Relaxed structures: SiN

In SiN, a fraction x of the N atoms was replaced by P. Every composition used one cell of 16 atoms with 8 of these sites, and the atoms and the lattice relaxed.

SiN (Pnnm), relaxed in vdW-DF2 (SIESTA):
{"group": "Pnnm", "cell": {"a": 4.835, "b": 7.332, "c": 2.963}, "sites": [["N", "4g", 0.237, 0.2136, 0.5], ["Si", "4g", 0.0523, 0.1584, 0]]}

Si4PN3 (C2/m), relaxed in PBEsol (VASP):
{"group": "C2/m", "cell": {"a": 10.046, "b": 6.039, "c": 7.475, "beta": 92.66}, "sites": [["N", "4i", 0.1331, 0, 0.2198], ["N", "8j", 0.1247, 0.2434, 0.7013], ["P", "4i", 0.0926, 0.5, 0.1505], ["Si", "4i", 0.0245, 0, 0.66], ["Si", "4i", 0.0464, 0.5, 0.6425], ["Si", "8j", 0.2289, 0.2333, 0.1579]]}

Si4PN3 (C2/m), relaxed in r2SCAN (VASP):
{"group": "C2/m", "cell": {"a": 10.015, "b": 6.056, "c": 7.482, "beta": 93.19}, "sites": [["N", "4i", 0.1336, 0, 0.2191], ["N", "8j", 0.1237, 0.2442, 0.7023], ["P", "4i", 0.0953, 0.5, 0.1572], ["Si", "4i", 0.0246, 0, 0.6603], ["Si", "4i", 0.046, 0.5, 0.6426], ["Si", "8j", 0.2286, 0.2328, 0.1578]]}

Si4PN3 (C2/m), relaxed in vdW-DF2 (SIESTA):
{"group": "C2/m", "cell": {"a": 10.219, "b": 6.234, "c": 7.655, "beta": 93.09}, "sites": [["N", "4i", 0.1336, 0, 0.2154], ["N", "8j", 0.1246, 0.2449, 0.6993], ["P", "4i", 0.0944, 0.5, 0.1567], ["Si", "4i", 0.0257, 0, 0.6591], ["Si", "4i", 0.0453, 0.5, 0.6414], ["Si", "8j", 0.2276, 0.2343, 0.1575]]}

Si2PN (P2/m), relaxed in HSE06 (VASP):
{"group": "P2/m", "cell": {"a": 5.422, "b": 3.177, "c": 7.639, "beta": 98.46}, "sites": [["N", "2m", 0.2802, 0, 0.2925], ["P", "2n", 0.2705, 0.5, 0.8313], ["Si", "2m", 0.0094, 0, 0.8462], ["Si", "2n", 0.4358, 0.5, 0.3472]]}

Si2PN (P2/m), relaxed in PBEsol (VASP):
{"group": "P2/m", "cell": {"a": 5.435, "b": 3.177, "c": 7.614, "beta": 97.7}, "sites": [["N", "2m", 0.2762, 0, 0.2953], ["P", "2n", 0.2771, 0.5, 0.8391], ["Si", "2m", 0.0101, 0, 0.8458], ["Si", "2n", 0.434, 0.5, 0.3474]]}

Si2PN (P2/m), relaxed in r2SCAN (VASP):
{"group": "P2/m", "cell": {"a": 5.439, "b": 3.189, "c": 7.645, "beta": 98.89}, "sites": [["N", "2m", 0.2828, 0, 0.2914], ["P", "2n", 0.2666, 0.5, 0.8272], ["Si", "2m", 0.0092, 0, 0.8462], ["Si", "2n", 0.4374, 0.5, 0.3471]]}

Si2PN (P2/m), relaxed in vdW-DF2 (SIESTA):
{"group": "P2/m", "cell": {"a": 5.531, "b": 3.286, "c": 7.868, "beta": 98.49}, "sites": [["N", "2m", 0.2778, 0, 0.2953], ["P", "2n", 0.2735, 0.5, 0.8338], ["Si", "2m", 0.0133, 0, 0.8456], ["Si", "2n", 0.4378, 0.5, 0.3492]]}

Si8P7N (Cm), relaxed in PBEsol (VASP):
{"group": "Cm", "cell": {"a": 11.401, "b": 6.88, "c": 7.668, "beta": 91.47}, "sites": [["N", "2a", 0.1288, 0, 0.7947], ["P", "2a", 0.0998, 0.5, 0.8538], ["P", "2a", 0.3918, 0.5, 0.1322], ["P", "2a", 0.4031, 0, 0.1339], ["P", "4b", 0.1497, 0.2426, 0.369], ["P", "4b", 0.3547, 0.2642, 0.6568], ["Si", "2a", 0.0193, 0, 0.368], ["Si", "2a", 0.0322, 0.5, 0.3578], ["Si", "2a", 0.4645, 0, 0.6412], ["Si", "2a", 0.4899, 0.5, 0.6786], ["Si", "4b", 0.2081, 0.2201, 0.85], ["Si", "4b", 0.2727, 0.2389, 0.1441]]}

Si8P7N (Cm), relaxed in r2SCAN (VASP):
{"group": "Cm", "cell": {"a": 11.312, "b": 6.915, "c": 7.862, "beta": 91.62}, "sites": [["N", "2a", 0.1296, 0, 0.793], ["P", "2a", 0.1021, 0.5, 0.8454], ["P", "2a", 0.3908, 0.5, 0.1413], ["P", "2a", 0.3993, 0, 0.1446], ["P", "4b", 0.1477, 0.245, 0.3579], ["P", "4b", 0.3576, 0.2612, 0.6665], ["Si", "2a", 0.0214, 0, 0.37], ["Si", "2a", 0.0299, 0.5, 0.3607], ["Si", "2a", 0.4662, 0, 0.6404], ["Si", "2a", 0.4905, 0.5, 0.6745], ["Si", "4b", 0.2085, 0.2198, 0.8506], ["Si", "4b", 0.2712, 0.2403, 0.14]]}

Si8P7N (Cm), relaxed in vdW-DF2 (SIESTA):
{"group": "Cm", "cell": {"a": 11.543, "b": 7.127, "c": 8.145, "beta": 91.51}, "sites": [["N", "2a", 0.129, 0, 0.7966], ["P", "2a", 0.0972, 0.5, 0.8498], ["P", "2a", 0.3953, 0.5, 0.1381], ["P", "2a", 0.3995, 0, 0.1453], ["P", "4b", 0.1499, 0.247, 0.3586], ["P", "4b", 0.3548, 0.2613, 0.6608], ["Si", "2a", 0.0241, 0, 0.3714], ["Si", "2a", 0.0295, 0.5, 0.3625], ["Si", "2a", 0.4652, 0, 0.6401], ["Si", "2a", 0.4897, 0.5, 0.6757], ["Si", "4b", 0.2081, 0.2217, 0.8522], ["Si", "4b", 0.2724, 0.2425, 0.1386]]}

SiP (Pnnm), relaxed in HSE06 (VASP):
{"group": "Pnnm", "cell": {"a": 5.852, "b": 7.869, "c": 3.54}, "sites": [["P", "4g", 0.2117, 0.65, 0], ["Si", "4g", 0.0557, 0.1444, 0]]}

SiP (Pnnm), relaxed in PBEsol (VASP):
{"group": "Pnnm", "cell": {"a": 5.914, "b": 7.686, "c": 3.527}, "sites": [["P", "4g", 0.2078, 0.6413, 0], ["Si", "4g", 0.0578, 0.1468, 0]]}

SiP (Pnnm), relaxed in r2SCAN (VASP):
{"group": "Pnnm", "cell": {"a": 5.868, "b": 7.892, "c": 3.546}, "sites": [["P", "4g", 0.2127, 0.6516, 0], ["Si", "4g", 0.0559, 0.1441, 0]]}

SiP (Pnnm), relaxed in vdW-DF2 (SIESTA):
{"group": "Pnnm", "cell": {"a": 5.985, "b": 8.174, "c": 3.651}, "sites": [["P", "4g", 0.2076, 0.6481, 0], ["Si", "4g", 0.0573, 0.143, 0]]}
